Relaxed surfaces of AgHg2GaSe4 (I-42m)

Miller indices refer to the conventional cell with roughly a = 6.2 Å, c = 11.9 Å. A slab's termination, or an adsorbate's site, needn't be the most stable one. Unless it was free, the lattice is the bulk crystal's, which may come from another functional.

A (001) slab (3 Ag, 3 Ga, 6 Hg and 12 Se atoms), relaxed in r2SCAN+rVV10:
24
Lattice="6.0632 0 0 0 6.0632 0 0 0 31.82" pbc="T T F"
Hg 0 3.032 8.499
Se 1.889 1.47 8.644
Se 4.175 4.593 8.644
Ag 0 0 9.913
Ga 3.032 3.032 10.135
Se 4.515 1.625 11.436
Se 1.548 4.438 11.436
Hg 3.032 0 12.911
Hg 0 3.032 13.1
Se 1.451 1.396 14.573
Se 4.612 4.667 14.573
Ga 0 0 15.91
Ag 3.032 3.032 15.91
Se 4.612 1.396 17.247
Se 1.451 4.667 17.247
Hg 0 3.032 18.721
Hg 3.032 0 18.909
Se 1.548 1.625 20.384
Se 4.515 4.438 20.384
Ga 3.032 3.032 21.685
Ag 0 0 21.907
Se 4.175 1.47 23.176
Se 1.889 4.593 23.176
Hg 0 3.032 23.321

A (001) slab (3 Ag, 3 Ga, 6 Hg and 12 Se atoms), relaxed in r2SCAN+rVV10 with the first 12 atoms held:
24
Lattice="6.0632 0 0 0 6.0632 0 0 0 30.4838" pbc="T T F"
Se 1.422 1.422 11.67
Se 4.641 4.641 11.67
Ga 0 0 13.007
Ag 3.032 3.032 13.007
Se 4.641 1.422 14.343
Se 1.422 4.641 14.343
Hg 3.032 0 15.91
Hg 0 3.032 15.91
Se 1.609 1.609 17.477
Se 4.454 4.454 17.477
Ag 0 0 18.813
Ga 3.032 3.032 18.813
Ga 3.032 3.032 6.612
Ag 0 0 8.217
Se 4.331 1.732 8.497
Se 1.732 4.331 8.497
Hg 3.032 0 10.089
Hg 0 3.032 10.089
Se 4.436 1.627 20.148
Se 1.627 4.436 20.148
Hg 3.032 0 21.75
Hg 0 3.032 21.75
Se 0.845 0.845 23.186
Se 5.218 5.218 23.186

A (101) slab (6 Ag, 6 Ga, 12 Hg and 24 Se atoms), relaxed in r2SCAN+rVV10:
48
Lattice="6.0632 0 0 0 13.1008 0 0 0 30.5243" pbc="T T F"
Se 4.899 4.663 7.822
Se 1.862 10.895 7.899
Ag 6.043 12.433 8.336
Hg 3.055 3.691 9.083
Se 1.514 6.901 9.117
Se 4.112 0.613 9.223
Hg 0.308 9.218 9.204
Ga 6.002 5.213 9.842
Ga 3.007 11.668 9.861
Se 1.173 3.216 10.624
Se 4.387 9.835 10.706
Hg 5.947 0.674 11.078
Hg 2.896 7.614 11.22
Se 4.645 5.71 11.788
Se 1.689 12.121 11.873
Ag 3 3.733 12.446
Ag 6.029 10.3 12.757
Se 4.767 1.896 13.251
Se 1.585 8.333 13.428
Hg 0.051 6.203 13.935
Hg 3.012 0.167 13.987
Se 1.509 4.129 14.629
Se 4.295 10.857 14.641
Ga 0.012 2.338 15.259
Ga 3.044 8.895 15.265
Se 1.264 0.376 15.883
Se 4.541 7.104 15.895
Hg 6.043 11.066 16.537
Hg 3.083 5.03 16.59
Se 4.617 2.899 17.096
Se 1.736 9.337 17.273
Ag 2.997 0.933 17.768
Ag 6.031 7.5 18.078
Se 1.613 5.523 18.736
Se 4.721 12.212 18.651
Hg 5.927 3.619 19.304
Hg 2.915 10.559 19.446
Se 1.356 1.398 19.818
Se 4.204 8.017 19.9
Ga 2.971 6.02 20.683
Ga 6.039 12.665 20.663
Hg 3.34 2.015 21.32
Se 1.081 10.62 21.301
Se 4.546 4.332 21.407
Hg 0.023 7.542 21.442
Ag 3.012 11.901 22.189
Se 4.894 0.338 22.625
Se 1.867 6.569 22.702
